Relaxed surfaces of Mo4S35 (P-1)

Miller indices refer to the conventional cell with roughly a = 6.3 Å, b = 6.4 Å, c = 52.2 Å, alpha = 79.0°, beta = 79.8°, gamma = 119.0°. A slab's termination, or an adsorbate's site, needn't be the most stable one. Unless it was free, the lattice is the bulk crystal's, which may come from another functional.

A (012) slab (24 Mo and 210 S atoms), relaxed in r2SCAN+D4 with the first 115 atoms held:
234
Lattice="6.3325 0 0 3.5135 48.9022 0 0 0 33.5871" pbc="T T F"
S 3.309 17.771 12.841
S 3.65 23.296 12.815
S 8.196 30.965 12.866
S 6.128 45.57 12.887
S 9.3 45.572 12.889
S 3.266 7.153 13.142
S 1.361 18.356 13.224
S 6.249 31.549 13.25
S 5.908 26.025 13.275
Mo 2.608 1.315 13.413
Mo 5.775 1.323 13.412
S 1.317 7.734 13.535
S 9.015 37.518 13.528
Mo 4.556 43.929 13.652
Mo 7.723 43.937 13.65
S 4.083 13.702 13.813
S 4.424 19.227 13.788
S 2.638 26.896 13.839
S 7.066 38.099 13.921
S 2.135 14.287 14.197
S 6.681 21.956 14.248
S 7.023 27.48 14.222
S 4.545 48.581 14.174
S 7.717 48.584 14.177
S 1.038 2.757 14.51
S 4.2 2.757 14.507
S 3.462 33.438 14.501
S 3.773 38.999 14.461
S 4.858 9.631 14.787
S 5.197 15.158 14.761
S 3.411 22.827 14.812
S 7.845 34.021 14.883
S 2.91 10.215 15.169
S 7.454 17.887 15.221
S 7.796 23.411 15.196
S 4.596 42.191 15.331
S 7.754 42.197 15.317
S 4.574 34.896 15.447
S 4.235 29.37 15.473
S 5.624 5.594 15.739
S 5.972 11.089 15.733
S 4.589 45.264 15.665
S 7.758 45.269 15.665
S 4.185 18.758 15.785
S 2.288 29.954 15.856
S 6.839 37.603 15.913
S 3.667 6.116 16.148
Mo 1.061 1.015 16.187
Mo 4.232 1.021 16.189
S 1.896 13.817 16.194
S 2.237 19.342 16.169
S 5.009 25.301 16.445
S 5.35 30.826 16.42
Mo 6.185 43.628 16.427
Mo 9.347 43.622 16.425
S 3.579 38.527 16.466
S 6.739 7.04 16.701
S 4.958 14.689 16.758
S 3.061 25.885 16.829
S 7.606 33.554 16.881
S 7.954 39.049 16.875
S 6.171 48.282 16.949
S 9.334 48.276 16.949
S 3.011 15.273 17.141
S 2.672 9.747 17.167
S 5.824 2.446 17.297
S 2.65 2.452 17.283
S 5.782 21.232 17.418
S 6.124 26.756 17.393
S 4.336 34.428 17.445
S 5.733 10.622 17.731
S 3.835 21.816 17.802
S 8.72 35.012 17.827
S 8.381 29.485 17.853
S 3.784 11.205 18.113
S 3.046 41.886 18.107
S 6.208 41.886 18.104
S 3.473 5.644 18.153
S 6.556 17.163 18.392
S 6.897 22.687 18.366
S 5.111 30.356 18.417
S 6.215 44.964 18.44
S 9.375 44.961 18.437
S 6.513 6.544 18.693
S 4.608 17.747 18.775
S 2.822 25.416 18.826
S 3.163 30.941 18.8
Mo 2.69 0.714 18.962
Mo 5.855 0.706 18.964
S 4.564 7.125 19.086
S 5.929 36.909 19.079
Mo 4.638 43.328 19.201
Mo 7.803 43.32 19.202
S 1.338 18.618 19.339
S 0.997 13.094 19.364
S 5.885 26.287 19.39
S 3.98 37.49 19.472
S 5.382 13.679 19.748
S 4.632 47.975 19.727
S 7.792 47.973 19.725
S 3.596 21.347 19.799
S 3.937 26.872 19.773
S 7.02 38.391 20.012
S 1.114 2.148 20.057
S 4.285 2.149 20.061
S 6.709 32.83 20.052
S 1.773 9.023 20.338
S 2.112 14.55 20.312
S 6.658 22.218 20.363
S 4.76 33.413 20.434
S 6.157 9.606 20.72
S 4.711 22.803 20.746
S 4.369 17.278 20.772
S 4.669 41.588 20.868
S 7.844 41.583 20.882
S 6.057 18.484 7.139
S 4.112 19.033 7.571
S 5.493 38.271 7.812
Mo 2.61 1.849 8.03
Mo 5.775 1.847 8.031
S 6.943 14.427 8.095
S 7.17 19.947 8.066
S 3.536 38.781 8.255
S 4.997 14.974 8.526
S 1.027 0.219 8.667
S 4.191 0.217 8.664
S 6.571 39.764 8.737
S 6.38 34.137 8.82
S 1.027 3.327 8.962
S 4.194 3.328 8.965
S 1.728 15.873 9.046
S 1.459 10.295 9.112
S 4.428 34.676 9.234
S 5.84 10.842 9.521
S 3.941 18.568 9.578
S 4.557 42.9 9.732
S 7.479 35.607 9.755
S 7.728 42.806 9.805
S 7.288 30.052 9.887
S 2.562 11.769 10.038
S 2.378 6.28 10.14
S 7.014 19.465 10.068
S 4.558 45.816 10.077
S 7.722 45.842 10.128
S 5.337 30.613 10.28
S 3.371 38.288 10.25
S 4.816 14.483 10.526
S 5.071 20.034 10.504
S 6.751 6.792 10.568
Mo 1.026 1.59 10.67
Mo 4.187 1.585 10.668
S 6.446 39.256 10.738
S 8.065 25.935 10.877
S 8.399 31.477 10.867
Mo 6.154 44.226 10.892
Mo 9.294 44.236 10.894
S 1.557 15.37 11.042
S 3.477 7.696 11.154
S 4.24 34.215 11.24
S 4.496 39.745 11.2
S 6.114 26.493 11.271
S 6.118 48.861 11.433
S 9.288 48.866 11.432
S 5.651 10.393 11.532
S 5.944 15.931 11.477
S 5.767 3.041 11.74
S 2.609 3.038 11.752
S 2.509 21.877 11.838
S 2.842 27.378 11.836
S 7.305 35.126 11.755
S 2.385 11.304 12.041
S 5.354 35.683 12.177
S 6.9 22.456 12.254
S 5.123 30.115 12.273
S 6.766 11.866 12.458
S 6.558 6.272 12.559
S 6.137 42.492 12.563
S 9.3 42.497 12.559
S 7.834 34.27 21.019
S 7.588 28.715 21.128
S 4.662 44.673 21.187
S 7.824 44.668 21.187
S 2.898 10.458 21.314
S 7.452 18.118 21.333
S 2.688 4.898 21.405
S 5.637 29.275 21.547
S 3.775 36.966 21.463
Mo 1.096 0.413 21.725
Mo 4.286 0.404 21.722
S 5.51 18.697 21.749
S 0.731 5.385 21.843
S 5.178 13.195 21.751
Mo 6.245 43.039 21.948
Mo 9.417 43.045 21.95
S 6.84 37.891 22.015
S 2.076 24.642 22.109
S 2.37 30.183 22.061
S 3.795 6.387 22.324
S 1.906 14.081 22.316
S 4.559 32.914 22.436
S 6.462 25.203 22.544
S 4.882 38.392 22.457
S 6.205 47.724 22.535
S 9.371 47.699 22.487
S 5.954 9.089 22.718
S 6.287 14.638 22.709
S 5.854 1.829 22.816
S 2.692 1.741 22.883
S 7.622 33.784 23.016
S 2.949 20.539 23.082
S 3.204 26.09 23.061
S 2.684 9.958 23.307
S 5.67 34.345 23.407
S 7.339 21.108 23.519
S 5.46 28.802 23.549
S 7.064 10.514 23.7
S 3.074 41.306 23.657
S 6.242 41.307 23.66
S 0.598 4.927 23.854
S 6.241 44.415 23.948
S 4.079 22.004 24.009
S 9.409 44.417 23.952
S 2.181 29.727 24.069
S 3.618 5.951 24.332
S 6.292 24.699 24.54
S 6.563 30.272 24.48
Mo 4.658 42.786 24.589
Mo 7.825 42.788 24.588
S 1.654 6.455 24.747
S 3.023 25.597 25.061
S 7.183 20.624 25.52
S 7.409 26.144 25.492
S 3.908 21.537 26.016
S 1.963 22.086 26.448

A (-112) slab (24 Mo and 210 S atoms), relaxed in r2SCAN+D4 with the first 121 atoms held:
234
Lattice="6.4595 0 0 -6.9886 49.7762 0 0 0 33.5428" pbc="T T F"
S 1.159 22.41 12.636
S 2.371 2.613 12.881
S 5.607 2.61 12.886
S -1.327 10.734 12.868
S 1.52 13.19 12.873
S -1.411 34.95 12.897
S -5.024 37.397 12.902
S 1.128 26.27 13.004
Mo 0.754 4.322 13.434
Mo 3.983 4.312 13.437
S -0.141 29.699 13.419
S -0.449 18.572 13.522
S 2.397 21.019 13.526
S -0.506 42.814 13.559
S -0.116 9.317 13.751
S -3.019 31.112 13.784
S -0.173 33.559 13.788
S -0.481 22.432 13.891
Mo -4.606 47.819 13.873
Mo -1.376 47.809 13.876
S -1.75 25.862 14.306
S -2.057 14.734 14.408
S 0.789 17.181 14.412
S -2.142 38.941 14.437
S -5.755 41.397 14.442
S -6.229 49.521 14.424
S -2.993 49.518 14.429
S 1.832 27.275 14.67
S -1.781 29.721 14.674
S -2.089 18.594 14.778
S -2.176 42.826 14.78
S 0.744 6.223 14.895
S 3.966 6.222 14.886
S -6.218 46.501 15.087
S -3.002 46.498 15.095
S 3.102 22.024 15.192
S 2.804 10.915 15.292
S -0.821 13.341 15.298
S -3.752 35.101 15.322
S -0.907 37.548 15.327
S 0.738 3.204 15.555
S 3.968 3.2 15.558
S 0.224 23.437 15.557
S -3.39 25.883 15.561
S 2.762 14.758 15.663
S -3.783 38.964 15.692
Mo 2.349 4.906 16.112
Mo 5.577 4.909 16.106
S 1.494 18.186 16.079
S -5.058 42.401 16.115
S 4.055 9.531 16.173
S 1.1 31.263 16.208
S -2.514 33.71 16.212
S -1.384 19.599 16.444
S 1.461 22.046 16.448
S 1.16 10.908 16.541
S -1.494 43.778 16.483
Mo -6.248 48.403 16.544
Mo -3.015 48.4 16.55
S 1.068 35.123 16.577
S -0.115 14.344 16.964
S -0.201 38.551 16.993
S 2.352 0.329 17.101
S 5.582 0.333 17.098
S -0.509 27.425 17.095
S -4.122 29.872 17.099
S 3.468 15.761 17.329
S -0.147 18.207 17.334
S -3.077 39.968 17.358
S -0.242 42.393 17.364
S -0.54 31.285 17.464
S -0.897 6.811 17.561
S 2.319 6.808 17.569
S -4.643 47.086 17.761
S -1.405 47.086 17.77
S 4.737 10.482 17.876
S -1.809 34.715 17.878
S -2.117 23.588 17.982
S 0.729 26.034 17.986
S 2.331 3.788 18.232
S 5.555 3.79 18.227
S 1.856 11.912 18.214
S -1.756 14.367 18.219
S -4.687 36.128 18.244
S -1.841 38.575 18.248
S -2.149 27.447 18.35
Mo 0.707 5.49 18.783
Mo 3.937 5.5 18.78
S -3.418 30.877 18.765
S 2.734 19.75 18.868
S -0.879 22.196 18.872
S -3.782 43.992 18.905
S 3.067 10.494 19.097
S 0.164 32.29 19.13
S -3.45 34.736 19.134
S 2.702 23.609 19.237
Mo -4.652 48.986 19.222
Mo -1.422 48.996 19.219
S 1.434 27.039 19.652
S 0.719 0.92 19.775
S 3.943 0.922 19.77
S 1.126 15.911 19.754
S -2.488 18.358 19.759
S -5.418 40.119 19.783
S -2.571 42.574 19.788
S -1.444 28.452 20.016
S 1.402 30.899 20.02
S 1.094 19.771 20.124
S -5.452 44.004 20.126
S 0.69 7.4 20.232
S 3.928 7.4 20.241
S -6.278 47.675 20.441
S -3.034 47.678 20.433
S -0.175 23.201 20.539
S -0.473 12.093 20.638
S 2.362 14.518 20.644
S -0.569 36.279 20.668
S -4.183 38.725 20.673
S 0.692 4.377 20.904
S 3.922 4.381 20.901
S -0.207 27.061 20.907
S -1.888 21.474 7.278
S -0.715 20.012 8.136
S 2.869 17.494 8.167
S -3.619 41.732 8.171
S 2.891 21.52 8.476
Mo -4.596 46.723 8.615
Mo -1.373 46.732 8.609
S 4.129 16.099 9.023
S -2.355 40.349 9.036
S 1.242 13.588 9.068
S -5.281 37.821 9.097
S -6.213 48.401 9.051
S -2.987 48.405 9.05
S 1.229 17.474 9.411
S -5.289 41.675 9.381
S 0.748 4.946 9.5
S 3.986 4.975 9.52
S -6.22 45.353 9.675
S -2.976 45.357 9.671
S 2.493 12.195 9.941
S -0.03 20.934 9.859
S -0.352 9.699 9.959
S -0.459 33.943 9.978
S -4.041 36.418 9.968
S 0.757 2.046 10.147
S 3.986 2.044 10.156
S -2.876 22.427 10.198
S -0.399 13.593 10.312
S -0.469 37.831 10.335
Mo 2.374 3.692 10.747
S -1.655 17.074 10.716
S -1.722 41.332 10.745
Mo 5.596 3.713 10.752
S 0.908 8.314 10.829
S -2.08 30.087 10.865
S 0.801 32.562 10.854
S 1.911 18.456 11.1
S -1.71 20.961 11.064
S -4.658 42.624 11.105
S 4.462 9.711 11.193
S -2.096 33.942 11.227
Mo -6.22 47.253 11.182
Mo -2.991 47.255 11.179
S 3.17 13.186 11.624
S 2.763 26.237 11.75
S -0.824 28.702 11.741
S -3.368 37.394 11.663
S -4.606 48.944 11.759
S -1.375 48.94 11.762
S 0.286 14.591 11.989
S 3.156 17.055 11.964
S 0.215 38.812 12.022
S -3.384 41.252 11.971
S -3.712 30.098 12.121
S 2.376 5.612 12.189
S 5.591 5.616 12.205
S -4.604 45.934 12.398
S -1.381 45.932 12.39
S 1.559 9.285 12.537
S 1.475 33.557 12.537
S -2.436 24.858 12.631
S -3.07 24.612 20.912
S -0.524 15.916 21.002
S -0.606 40.129 21.036
S -1.794 19.372 21.422
Mo 2.306 6.081 21.46
Mo 5.538 6.078 21.464
S 0.785 10.712 21.518
S 0.664 34.874 21.548
S -1.897 43.602 21.46
S -2.203 32.409 21.579
S 1.777 20.769 21.802
S -1.81 23.234 21.793
S -4.808 44.984 21.831
S 4.323 12.029 21.867
S -2.219 36.276 21.915
Mo -6.275 49.59 21.899
Mo -3.037 49.578 21.896
S 3.045 15.518 22.32
S -3.494 39.736 22.341
S -0.958 31.008 22.443
S 2.331 1.461 22.512
S 5.563 1.464 22.502
S -3.798 28.506 22.48
S 0.15 16.909 22.686
S 3.033 19.383 22.677
S 0.072 41.128 22.712
S -3.535 43.611 22.703
S -3.853 32.389 22.825
S -0.935 7.989 22.956
S 2.309 7.991 22.951
S -4.65 48.338 23.143
S -1.426 48.307 23.121
S 1.422 11.661 23.237
S 1.348 35.866 23.229
S -2.631 27.04 23.345
S 2.302 4.95 23.601
S 5.536 4.946 23.603
S -1.503 13.006 23.578
S 1.403 15.522 23.564
S -1.545 37.259 23.604
S -5.13 39.744 23.59
S 0.982 28.531 23.685
Mo 0.686 6.632 24.024
Mo 3.921 6.623 24.03
S -0.278 31.99 24.132
S -0.249 11.617 24.448
S -3.178 33.363 24.519
S -0.293 35.866 24.472
S -1.939 27.946 25.068
S 1.666 29.452 25.408
S -1.918 31.969 25.375
S -3.619 27.99 26.266

A (1-12) slab (24 Mo and 210 S atoms), relaxed in r2SCAN+D4 with the first 115 atoms held:
234
Lattice="6.4595 0 0 -6.8026 49.8824 0 0 0 33.0272" pbc="T T F"
S 2.768 22.239 12.625
Mo -4.502 49.746 12.747
S -2.454 20.6 12.833
S -4.965 37.416 12.824
Mo -1.27 49.741 12.751
S -0.481 17.873 12.924
S -2.984 34.686 12.904
S 1.494 13.099 13.08
S -1.748 33.046 13.111
Mo -4.513 43.273 13.122
Mo -1.283 43.262 13.12
S 3.468 10.372 13.17
S 4.703 8.732 13.377
S -2.084 26.086 13.469
S -0.846 24.448 13.677
S -1.401 38.503 13.747
S -2.909 41.556 13.659
S 0.335 41.562 13.653
S 1.128 21.72 13.768
S 3.102 16.946 13.925
S -0.149 36.875 13.949
S -1.384 14.219 14.015
S -0.147 12.58 14.223
S -4.524 47.827 14.184
S -1.289 47.822 14.188
S -0.476 29.934 14.313
S 0.323 44.574 14.349
S -2.9 44.57 14.352
S 0.762 28.295 14.521
S -0.473 5.64 14.587
S 2.736 25.568 14.612
S 0.779 4.011 14.789
S -1.75 20.794 14.769
S 2.287 0.959 14.878
S 5.503 0.953 14.883
S 0.224 18.067 14.86
S 1.461 16.428 15.068
S 1.134 33.782 15.16
S 1.126 9.469 15.425
S -4.09 32.142 15.366
Mo -6.142 49.134 15.417
Mo -2.912 49.124 15.415
S -2.116 29.415 15.457
S 2.362 7.829 15.632
S -0.141 24.641 15.613
S 4.343 5.098 15.712
S 1.832 21.914 15.704
Mo -2.922 42.65 15.789
Mo 0.305 42.655 15.785
S 3.07 20.276 15.912
S -3.689 37.658 16.027
S -2.478 35.999 16.217
S 2.734 13.316 16.271
S -0.507 33.265 16.303
S -4.55 40.944 16.319
S -1.312 40.94 16.328
S 3.972 11.678 16.479
S -3.019 25.762 16.548
S 1.467 28.489 16.457
S -0.514 8.952 16.569
S 1.46 4.141 16.736
S -1.781 24.123 16.756
S -6.157 47.214 16.854
S -2.927 47.209 16.855
S -4.544 43.954 17.018
S -1.314 43.959 17.016
S -2.117 17.163 17.115
S 1.101 37.145 17.136
S -0.879 15.525 17.323
S -3.384 32.334 17.302
S 1.094 12.798 17.414
S -1.411 29.609 17.393
S 3.873 0.346 17.543
S 0.651 0.342 17.552
S 3.068 8.021 17.568
S -0.173 27.97 17.6
S 5.039 5.288 17.654
S -0.209 3.628 17.844
S -0.509 21.011 17.959
Mo -4.546 48.513 18.086
Mo -1.319 48.518 18.082
S 0.729 19.372 18.167
S 0.199 33.458 18.239
S -1.782 36.188 18.159
S 2.702 16.645 18.259
S 4.677 11.871 18.415
S 1.435 31.818 18.446
S 0.192 9.144 18.505
Mo -4.559 42.034 18.454
Mo -1.329 42.045 18.456
S 1.427 7.504 18.711
S 1.1 24.858 18.803
S 2.337 23.22 19.011
S -2.941 40.334 18.988
S 0.275 40.327 18.993
S -2.149 20.492 19.103
S -4.677 37.275 19.082
S -0.175 15.718 19.259
S -3.426 35.646 19.284
S 1.799 12.991 19.35
S -4.565 46.594 19.522
S -1.341 46.599 19.519
S 3.037 11.352 19.558
S -3.752 28.706 19.648
S -2.953 43.346 19.684
S 0.283 43.342 19.687
S 2.711 4.412 19.922
S -0.54 24.34 19.947
S -2.514 27.067 19.856
S 3.962 2.783 20.124
S 1.434 19.566 20.103
S 3.407 16.839 20.195
S -4.576 49.607 20.218
S -1.333 49.613 20.213
S -1.815 15.2 20.403
S -0.283 23.225 7.279
S 0.886 21.546 7.532
S 1.268 27.236 8.118
S 2.53 25.617 8.33
S -1.955 22.815 8.413
S -4.504 48.984 8.855
S -1.268 48.954 8.878
S -3.609 31.13 8.977
S 2.895 6.697 9.229
S -0.375 26.705 9.243
S -2.348 29.508 9.18
S 2.298 2.006 9.336
S 5.527 2.05 9.39
S 4.112 5.043 9.45
S 1.586 21.745 9.466
S -2.029 35.009 9.832
Mo 0.673 0.389 10.044
Mo 3.924 0.442 10.049
S -0.771 33.384 10.035
S 4.417 10.667 10.091
S 1.211 30.599 10.105
S -0.786 9.042 10.3
S -3.258 25.807 10.277
S 1.231 6.238 10.354
S -1.261 23.027 10.351
S -0.099 21.339 10.601
Mo -2.906 43.909 10.569
Mo 0.33 43.903 10.571
S -0.374 38.93 10.706
S -0.447 14.54 10.938
S 0.839 37.268 10.871
S -4.515 42.205 10.945
S -1.294 42.212 10.938
S -3.669 34.484 10.962
S 0.811 12.915 11.137
S -1.672 29.69 11.127
S 2.78 10.155 11.229
S 0.303 26.906 11.186
S 4.776 5.202 11.399
S 1.549 25.274 11.4
S -6.114 48.42 11.544
S -2.886 48.435 11.52
S -4.517 45.224 11.693
S -1.287 45.218 11.693
S 1.155 18.385 11.778
S -2.049 38.397 11.79
S 2.413 16.761 11.984
S 1.894 30.794 12.047
S -0.095 33.566 11.981
S 4.382 14.012 12.078
S 0.687 1.561 12.151
S 3.922 1.557 12.176
S -0.103 9.238 12.241
S 1.91 6.438 12.295
S -3.323 29.159 12.253
S 3.093 4.757 12.511
S -2.181 32.619 20.514
S -0.935 30.986 20.725
S 4.268 8.266 20.776
S 1.056 28.193 20.783
Mo -6.182 47.887 20.76
Mo -2.952 47.894 20.76
S 3.031 23.426 20.949
S 1.025 3.838 20.977
S 5.503 6.624 20.97
S -1.46 20.678 21.043
Mo -2.955 41.444 21.12
Mo 0.279 41.438 21.125
S -0.202 19.053 21.25
S -0.541 36.559 21.359
S -0.598 12.153 21.629
S -3.83 32.087 21.641
S 0.637 34.875 21.581
S -4.567 39.744 21.728
S -1.343 39.75 21.707
S 0.646 10.52 21.838
S -1.827 27.28 21.797
S 2.612 7.736 21.895
S 0.142 24.523 21.89
S 4.56 2.863 22.099
S 1.4 22.898 22.089
S -6.176 45.932 22.18
S -2.947 45.937 22.179
S -4.57 42.769 22.323
S -1.337 42.755 22.344
S 1.053 16.09 22.428
S -2.226 36.125 22.473
S 4.207 11.617 22.749
S 2.213 14.401 22.674
S 1.737 28.384 22.725
S -0.252 31.187 22.666
S -0.278 6.794 22.916
S -3.464 26.76 22.932
S -6.179 48.95 22.937
S -2.94 48.943 22.942
S 1.636 3.96 22.951
S 2.858 2.307 23.128
Mo -1.327 47.244 23.307
Mo -4.564 47.251 23.305
S 1.315 35.081 23.522
S -0.633 15.682 23.561
S -3.154 32.278 23.586
S 3.287 7.899 23.844
S 1.322 10.713 23.783
S -1.893 30.658 23.794
Mo -4.557 40.924 23.831
Mo -1.346 40.877 23.827
S 4.533 6.265 24.033
S -1.562 36.29 24.422
S -2.951 39.274 24.499
S 0.279 39.315 24.547
S 2.907 14.608 24.613
S -0.35 34.632 24.648
S -1.582 11.8 24.697
S -0.322 10.179 24.904
S 0.279 42.228 25.008
S -2.957 42.256 24.986
S 0.067 15.876 25.496
S 1.234 14.196 25.745

A (1-11) slab (24 Mo and 210 S atoms), relaxed in r2SCAN+D4 with the first 127 atoms held:
234
Lattice="6.4595 0 0 -10.0789 48.9459 0 0 0 33.9494" pbc="T T F"
S -0.821 10.314 12.69
S -0.449 15.839 12.727
S -9.36 46.058 12.85
S -6.136 46.062 12.846
S -1.748 34.467 12.872
S -7.86 39.961 12.91
S 1.16 7.609 13.067
S 0.789 14.232 13.112
S 1.159 19.755 13.147
S -6.609 38.364 13.288
Mo 0.707 1.755 13.41
Mo 3.937 1.765 13.411
S 2.762 11.533 13.499
S 2.397 18.149 13.532
S -3.692 23.671 13.566
S -2.089 15.448 13.92
S -2.454 22.065 13.952
S -2.084 27.588 13.986
S 4.737 6.769 14.189
S -0.481 19.364 14.34
S -0.846 25.982 14.371
S -0.476 31.505 14.406
Mo -6.155 44.311 14.483
Mo -2.922 44.306 14.487
S -0.115 10.716 14.593
S 1.128 23.281 14.759
S -5.697 29.899 14.792
S -5.325 35.423 14.829
S 0.692 0.008 15.05
S 3.922 0.013 15.048
S 1.856 8.009 14.977
S 1.494 14.636 15.015
S -3.724 27.197 15.179
S -4.09 33.814 15.212
S -7.771 42.665 15.21
S -4.55 42.668 15.2
S 3.067 6.38 15.347
S -3.689 39.37 15.268
S 0.69 3.084 15.405
S 3.928 3.082 15.414
S 3.468 11.935 15.402
S -3.358 18.552 15.436
S -2.116 31.114 15.599
S -2.478 37.741 15.638
S -7.774 45.741 15.565
S -4.544 45.736 15.567
S -1.756 10.327 15.786
S -1.384 15.851 15.823
S -1.75 22.469 15.855
S -6.966 35.033 16.021
Mo 2.3 1.443 16.127
Mo 5.532 1.439 16.132
S -0.147 14.245 16.208
S 0.224 19.768 16.243
S -0.141 26.385 16.275
S -5.359 38.981 16.426
S 1.461 18.162 16.628
S -4.627 23.684 16.663
S -4.993 30.302 16.695
S -3.39 22.078 17.048
S -3.019 27.601 17.082
S -3.384 34.216 17.116
Mo -7.789 43.995 17.205
Mo -4.559 43.985 17.204
S -0.473 7.385 17.327
S -1.781 25.995 17.468
S -1.411 31.517 17.503
S -1.782 38.141 17.547
S 0.779 5.789 17.705
S 1.126 11.283 17.742
S -7.8 48.638 17.765
S -4.565 48.634 17.769
S -0.173 29.911 17.888
S -6.261 35.435 17.925
S -6.185 42.347 17.926
S -2.941 42.352 17.92
S 2.287 2.764 18.126
S 5.503 2.758 18.132
S 2.362 9.675 18.127
S 2.734 15.199 18.163
S -5.024 33.828 18.309
S -4.677 39.322 18.346
S -6.177 45.418 18.287
S -2.953 45.422 18.283
S 4.343 6.969 18.504
S -2.488 13.593 18.548
S -2.117 19.116 18.584
S -3.426 37.725 18.725
Mo 0.661 1.126 18.847
Mo 3.89 1.115 18.847
S -0.514 10.894 18.936
S -0.879 17.509 18.969
S -0.509 23.032 19.003
S 1.094 14.808 19.356
S 0.729 21.426 19.389
S -5.36 26.949 19.423
S 1.46 6.129 19.626
S -3.757 18.725 19.776
S -4.122 25.342 19.808
S -3.752 30.865 19.843
Mo -6.199 43.667 19.924
Mo -2.971 43.671 19.92
S 3.068 10.077 20.03
S -2.149 22.641 20.196
S -2.514 29.259 20.228
S -2.142 34.783 20.265
S -1.42 7.369 20.413
S -1.783 13.997 20.452
S -9.433 48.32 20.485
S -6.204 48.315 20.487
S -0.54 26.558 20.616
S -0.907 33.175 20.649
S -7.826 42.028 20.637
S -4.588 42.026 20.646
S -6.965 38.73 20.705
S 3.873 2.445 20.842
S -0.209 5.741 20.783
S 0.192 11.296 20.839
S 0.651 2.443 20.851
S -0.175 17.913 20.872
S -5.392 30.474 21.036
S -7.82 45.097 21.003
S -4.59 45.102 21.001
S -5.755 37.102 21.075
S 1.427 9.688 21.223
S 1.799 15.212 21.26
S 1.434 21.83 21.292
S 2.964 16.232 7.307
S -2.328 14.59 7.739
S -1.944 20.306 7.702
S -0.68 18.721 8.087
S -0.351 24.262 8.13
S 1.292 15.947 8.477
S 0.908 22.671 8.508
S -5.211 28.209 8.552
S -3.586 19.898 8.877
S -3.95 26.618 8.927
S -3.617 32.147 8.975
S -1.992 23.858 9.308
S -2.35 30.56 9.347
S -2.014 36.086 9.406
S 0.703 0.621 9.604
S 3.935 0.616 9.604
S -1.628 14.997 9.64
S -0.391 27.801 9.731
S 3.933 3.59 9.844
S -0.765 34.486 9.779
S -6.825 40.065 9.845
S 0.709 3.604 9.859
S -0.01 19.121 10.003
S -5.254 31.732 10.155
S -5.573 38.466 10.213
S 1.985 16.367 10.381
S 1.582 23.063 10.424
S -3.66 35.687 10.58
Mo 5.552 2.028 10.668
Mo 2.32 2.05 10.674
S 3.147 14.716 10.813
S -2.909 20.309 10.787
S -3.275 27.009 10.843
S -2.038 39.631 10.973
S -1.662 18.711 11.177
S -1.31 24.264 11.217
S -1.676 30.949 11.263
S -0.07 22.66 11.601
S 0.291 28.204 11.641
S -6.551 34.866 11.698
S 2.806 7.999 11.89
Mo -7.75 44.627 11.873
Mo -4.525 44.638 11.871
S -4.925 26.6 12.02
S -4.571 32.132 12.065
S -4.943 38.826 12.151
S 2.326 0.325 12.332
S 5.549 0.322 12.339
S 4.073 6.413 12.259
S -2.063 11.914 12.303
S -3.323 30.533 12.441
S -6.13 42.997 12.445
S -2.915 42.994 12.45
S -2.978 36.079 12.493
S 5.559 3.386 12.648
S 2.314 3.386 12.662
S -3.788 34.386 21.455
Mo 2.262 0.789 21.578
Mo 5.49 0.792 21.576
S 3.043 13.614 21.649
S -3.066 19.113 21.687
S -3.427 25.76 21.711
S -2.178 38.37 21.869
S -1.81 17.518 22.061
S -1.458 23.033 22.106
S -1.82 29.678 22.131
S -0.203 21.438 22.481
S 0.143 26.954 22.527
S -6.674 33.594 22.553
Mo -7.814 43.357 22.637
Mo -4.585 43.368 22.637
S 2.631 6.745 22.808
S -5.058 25.361 22.902
S -4.709 30.872 22.947
S -5.08 37.526 22.99
S 3.905 5.167 23.179
S -2.163 10.749 23.157
S -7.819 47.947 23.203
S -4.593 47.951 23.204
S -3.45 29.279 23.323
S -3.107 34.786 23.364
S -6.191 41.739 23.392
S -2.977 41.739 23.404
S 2.25 2.073 23.627
S 5.491 2.078 23.625
S -1.018 9.081 23.561
S -1.846 33.195 23.743
S -6.203 44.799 23.712
S -2.966 44.802 23.707
S -1.521 38.732 23.797
S 0.96 6.263 23.924
Mo 0.645 0.427 24.186
Mo 3.869 0.436 24.184
S -6.722 37.137 24.166
S 2.603 10.459 24.317
S 4.521 5.49 25.125
Mo -6.198 43.081 25.376
Mo -2.971 43.101 25.382
S -0.33 9.452 25.477
S 1.579 6.624 25.867
S 2.842 5.036 26.236
S 3.3 10.825 26.228
S -7.812 41.544 26.213
S -4.587 41.53 26.197
S -7.813 44.521 26.438
S -4.582 44.515 26.439
S 4.448 9.163 26.634
